Relaxed surfaces of Zn2SnS4 (I-4)

Miller indices refer to the conventional cell with roughly a = 5.5 Å, c = 10.4 Å. A slab's termination, or an adsorbate's site, needn't be the most stable one. Unless it was free, the lattice is the bulk crystal's, which may come from another functional.

A (001) slab (32 S, 8 Sn and 16 Zn atoms), relaxed in r2SCAN+rVV10 with the first 18 atoms held:
56
Lattice="7.5506 0 0 0 7.5506 0 0 0 35.81" pbc="T T F"
Sn 1.888 1.888 15.214
Zn 5.663 1.888 15.214
Zn 1.888 5.663 15.214
Sn 5.663 5.663 15.214
S 3.82 1.811 16.652
S 7.506 1.965 16.652
S 0.045 5.586 16.652
S 3.73 5.74 16.652
Zn 0 0 17.905
Zn 3.775 3.775 17.905
S 1.965 0.045 19.158
S 1.811 3.73 19.158
S 5.74 3.82 19.158
S 5.586 7.506 19.158
Zn 1.888 1.888 20.596
Sn 5.663 1.888 20.596
Sn 1.888 5.663 20.596
Zn 5.663 5.663 20.596
Zn 0 0 8.206
S 1.911 3.632 8.322
S 5.639 3.919 8.322
S 5.436 0.052 8.417
S 2.114 7.499 8.417
Sn 5.572 2.127 9.822
Sn 1.979 5.423 9.822
Zn 1.877 1.953 9.855
Zn 5.673 5.598 9.855
S 7.524 1.795 11.236
S 0.027 5.756 11.236
S 3.685 1.977 11.316
S 3.865 5.574 11.316
Zn 3.775 0 12.533
Zn 0 3.775 12.5
S 5.745 0.043 13.775
S 5.596 3.73 13.776
S 1.955 3.821 13.776
S 1.805 7.508 13.775
S 0.046 1.821 22.034
S 3.732 1.97 22.035
S 3.818 5.581 22.035
S 7.505 5.73 22.034
Zn 3.775 0 23.277
Zn 0 3.775 23.31
S 5.752 0.089 24.494
S 1.799 7.461 24.494
S 1.98 3.749 24.574
S 5.57 3.802 24.574
Sn 1.647 1.797 25.988
Zn 5.728 1.897 25.955
Zn 1.822 5.653 25.955
Sn 5.904 5.754 25.988
S 3.723 1.661 27.392
S 3.828 5.89 27.392
S 7.406 1.864 27.489
S 0.144 5.687 27.489
Zn 3.775 3.775 27.603
